Relaxed surfaces of NbRuBe (Pmma)

Miller indices refer to the conventional cell with roughly a = 11.4 Å, b = 3.2 Å, c = 6.6 Å. A slab's termination, or an adsorbate's site, needn't be the most stable one. Unless it was free, the lattice is the bulk crystal's, which may come from another functional.

A (100) slab (6 Be, 6 Nb and 6 Ru atoms), relaxed in RPBE with the first 11 atoms held:
18
Lattice="3.1693 0 0 0 6.6137 0 0 0 24.7547" pbc="T T F"
Ru 1.585 3.654 6.273
Be 1.585 6.233 6.408
Nb 0 1.727 6.997
Nb 0 5.002 8.026
Be 1.585 0.351 8.494
Ru 1.585 2.797 8.916
Nb 0 0.996 10.39
Be 0 3.637 10.39
Ru 1.585 5.33 10.39
Ru 1.585 2.797 11.865
Be 1.585 0.349 12.23
Nb 0 4.997 12.708
Nb 0 1.583 13.794
Be 1.585 6.249 14.213
Ru 1.585 3.839 14.733
Ru 1.585 1.126 16.002
Nb 0 5.671 15.971
Be 0 2.864 16.129

A (100) slab (6 Be, 6 Nb and 6 Ru atoms), relaxed in RPBE with the first 12 atoms held:
18
Lattice="3.1693 0 0 0 6.6137 0 0 0 24.7547" pbc="T T F"
Be 0 2.868 6.123
Ru 1.585 1.131 6.251
Nb 0 5.676 6.28
Ru 1.585 3.844 7.519
Be 1.585 6.256 8.037
Nb 0 1.588 8.461
Nb 0 5.008 9.534
Be 1.585 0.349 10.025
Ru 1.585 2.797 10.39
Nb 0 0.996 11.865
Be 0 3.637 11.865
Ru 1.585 5.33 11.865
Ru 1.585 2.778 13.304
Be 1.585 0.341 13.752
Nb 0 4.995 14.22
Nb 0 1.717 15.237
Be 1.585 6.228 15.838
Ru 1.585 3.643 15.958

A (100) slab with O added as an adsorbate (12 Be, 12 Nb, 1 O and 12 Ru atoms), relaxed in RPBE with the first 24 atoms held:
37
Lattice="6.3385 0 0 0 6.6137 0 0 0 24.7547" pbc="T T F"
Be 0 2.868 6.123
Be 3.169 2.868 6.123
Ru 1.585 1.131 6.251
Ru 4.754 1.131 6.251
Nb 0 5.676 6.28
Nb 3.169 5.676 6.28
Ru 1.585 3.844 7.519
Ru 4.754 3.844 7.519
Be 1.585 6.256 8.037
Be 4.754 6.256 8.037
Nb 0 1.588 8.461
Nb 3.169 1.588 8.461
Nb 0 5.008 9.534
Nb 3.169 5.008 9.534
Be 1.585 0.349 10.025
Be 4.754 0.349 10.025
Ru 1.585 2.797 10.39
Ru 4.754 2.797 10.39
Nb 0 0.996 11.865
Nb 3.169 0.996 11.865
Be 0 3.637 11.865
Be 3.169 3.637 11.865
Ru 1.585 5.33 11.865
Ru 4.754 5.33 11.865
Ru 1.584 2.785 13.301
Ru 4.755 2.785 13.301
Be 1.597 0.331 13.732
Be 4.741 0.331 13.732
Nb 0 4.983 14.205
Nb 3.169 5.02 14.28
Nb 0 1.683 15.25
Nb 3.169 1.707 15.19
Be 1.522 6.217 15.918
Be 4.816 6.217 15.918
Ru 1.609 3.552 15.958
Ru 4.73 3.552 15.958
O 0 6.351 16.29

A (100) slab with O added as an adsorbate (12 Be, 12 Nb, 1 O and 12 Ru atoms), relaxed in RPBE with the first 22 atoms held:
37
Lattice="6.3385 0 0 0 6.6137 0 0 0 24.7547" pbc="T T F"
Ru 1.585 3.654 6.273
Ru 4.754 3.654 6.273
Be 1.585 6.233 6.408
Be 4.754 6.233 6.408
Nb 0 1.727 6.997
Nb 3.169 1.727 6.997
Nb 0 5.002 8.026
Nb 3.169 5.002 8.026
Be 1.585 0.351 8.494
Be 4.754 0.351 8.494
Ru 1.585 2.797 8.916
Ru 4.754 2.797 8.916
Nb 0 0.996 10.39
Nb 3.169 0.996 10.39
Be 0 3.637 10.39
Be 3.169 3.637 10.39
Ru 1.585 5.33 10.39
Ru 4.754 5.33 10.39
Ru 1.585 2.797 11.865
Ru 4.754 2.797 11.865
Be 1.585 0.349 12.23
Be 4.754 0.349 12.23
Nb 3.171 5.001 12.711
Nb 6.337 5.001 12.711
Nb 3.179 1.575 13.793
Nb 6.329 1.575 13.793
Be 4.754 6.229 14.234
Be 1.585 6.252 14.237
Ru 1.585 3.808 14.702
Ru 4.754 3.841 14.707
Ru 4.754 1.135 15.975
Ru 1.585 1.277 15.991
Nb 0.046 5.674 16.049
Nb 3.124 5.674 16.049
Be 3.213 2.916 16.099
Be 6.295 2.916 16.099
O 1.585 6.093 17.28

A (100) slab with CO added as an adsorbate (12 Be, 1 C, 12 Nb, 1 O and 12 Ru atoms), relaxed in RPBE with the first 22 atoms held:
38
Lattice="6.3385 0 0 0 6.6137 0 0 0 24.7547" pbc="T T F"
Ru 1.585 3.654 6.273
Ru 4.754 3.654 6.273
Be 1.585 6.233 6.408
Be 4.754 6.233 6.408
Nb 0 1.727 6.997
Nb 3.169 1.727 6.997
Nb 0 5.002 8.026
Nb 3.169 5.002 8.026
Be 1.585 0.351 8.494
Be 4.754 0.351 8.494
Ru 1.585 2.797 8.916
Ru 4.754 2.797 8.916
Nb 0 0.996 10.39
Nb 3.169 0.996 10.39
Be 0 3.637 10.39
Be 3.169 3.637 10.39
Ru 1.585 5.33 10.39
Ru 4.754 5.33 10.39
Ru 1.585 2.797 11.865
Ru 4.754 2.797 11.865
Be 1.585 0.349 12.23
Be 4.754 0.349 12.23
Nb 3.169 4.989 12.709
Nb 6.335 5.005 12.711
Nb 3.175 1.608 13.842
Nb 6.33 1.588 13.836
Be 1.591 6.222 14.22
Be 4.723 6.222 14.255
Ru 1.6 3.777 14.611
Ru 4.763 3.835 14.704
Ru 1.581 1.151 15.948
Ru 4.757 1.175 15.973
Nb 0.023 5.633 16.035
Nb 3.106 5.631 16.081
Be 0.045 3.038 16.255
Be 3.218 3.001 16.355
C 1.42 4.214 16.738
O 2.605 3.993 17.484

A (100) slab with CO added as an adsorbate (12 Be, 1 C, 12 Nb, 1 O and 12 Ru atoms), relaxed in RPBE with the first 22 atoms held:
38
Lattice="6.3385 0 0 0 6.6137 0 0 0 24.7547" pbc="T T F"
Ru 1.585 3.654 6.273
Ru 4.754 3.654 6.273
Be 1.585 6.233 6.408
Be 4.754 6.233 6.408
Nb 0 1.727 6.997
Nb 3.169 1.727 6.997
Nb 0 5.002 8.026
Nb 3.169 5.002 8.026
Be 1.585 0.351 8.494
Be 4.754 0.351 8.494
Ru 1.585 2.797 8.916
Ru 4.754 2.797 8.916
Nb 0 0.996 10.39
Nb 3.169 0.996 10.39
Be 0 3.637 10.39
Be 3.169 3.637 10.39
Ru 1.585 5.33 10.39
Ru 4.754 5.33 10.39
Ru 1.585 2.797 11.865
Ru 4.754 2.797 11.865
Be 1.585 0.349 12.23
Be 4.754 0.349 12.23
Nb 0.004 4.993 12.711
Nb 3.165 4.993 12.711
Nb 3.178 1.587 13.8
Nb 6.33 1.587 13.8
Be 4.754 6.249 14.203
Be 1.585 6.252 14.213
Ru 1.585 3.827 14.716
Ru 4.754 3.842 14.764
Ru 4.754 1.143 15.99
Nb 3.185 5.649 15.958
Nb 6.323 5.649 15.958
Ru 1.584 1.118 16.183
Be 0.048 2.861 16.161
Be 3.121 2.861 16.161
C 1.584 1.394 18.069
O 1.584 1.534 19.23

A (100) slab (12 Be, 12 Nb and 12 Ru atoms), relaxed in r2SCAN:
36
Lattice="3.14 0 0 0 13.1114 0 0 0 26.1366" pbc="T T F"
Be 0 10.268 7.394
Ru 1.57 12.025 7.56
Nb 0 1.083 7.664
Ru 1.57 9.393 8.867
Ru 1.57 2.712 8.958
Be 1.57 6.959 9.051
Be 1.57 0.331 9.342
Nb 0 4.824 9.669
Nb 0 11.497 9.676
Nb 0 8.172 10.695
Nb 0 1.544 10.83
Be 1.57 6.17 11.117
Be 1.57 12.719 11.306
Ru 1.57 3.762 11.632
Ru 1.57 10.305 11.609
Nb 0 5.538 13.005
Ru 1.57 7.793 12.988
Be 0 9.465 13.034
Ru 1.57 1.237 13.148
Be 0 2.909 13.102
Nb 0 12.094 13.131
Ru 1.57 3.749 14.528
Ru 1.57 10.317 14.505
Be 1.57 6.163 14.83
Be 1.57 12.726 15.02
Nb 0 8.1 15.307
Nb 0 1.617 15.441
Nb 0 4.941 16.461
Nb 0 11.379 16.467
Be 1.57 6.886 16.795
Be 1.57 0.403 17.085
Ru 1.57 9.268 17.179
Ru 1.57 2.838 17.27
Nb 0 7.639 18.472
Ru 1.57 5.469 18.577
Be 0 3.713 18.743

A (100) slab with Be2Ru beyond the crystal's formula (7 Be, 5 Nb and 6 Ru atoms), relaxed in r2SCAN:
18
Lattice="3.14 0 0 0 6.5557 0 0 0 25.0799" pbc="T T F"
Nb 0 4.829 7.582
Be 1.57 0.372 7.788
Ru 1.57 2.86 8.3
Nb 0 0.955 9.711
Ru 1.57 5.277 9.712
Be 0 3.565 9.778
Ru 1.57 2.756 11.203
Be 1.57 0.333 11.548
Nb 0 4.968 12.05
Nb 0 1.569 13.111
Be 1.57 6.21 13.587
Ru 1.57 3.786 13.951
Be 0 2.933 15.398
Nb 0 5.479 15.381
Ru 1.57 1.229 15.471
Ru 1.57 3.868 16.813
Be 0 1.812 17.109
Be 1.57 6.207 17.213

A (100) slab with Be2Nb beyond the crystal's formula (7 Be, 6 Nb and 5 Ru atoms), relaxed in r2SCAN:
18
Lattice="3.14 0 0 0 6.5557 0 0 0 25.0799" pbc="T T F"
Nb 0 4.855 7.57
Be 1.57 0.397 7.776
Ru 1.57 2.879 8.281
Nb 0 0.975 9.7
Ru 1.57 5.297 9.7
Be 0 3.591 9.757
Ru 1.57 2.767 11.169
Be 1.57 0.342 11.542
Nb 0 4.99 12.058
Nb 0 1.6 13.064
Be 1.57 6.227 13.615
Ru 1.57 3.758 13.912
Be 0 3.033 15.332
Ru 1.57 1.332 15.474
Nb 0 5.555 15.475
Be 1.57 3.779 16.524
Nb 0 1.56 17.402
Be 1.57 6.069 17.365
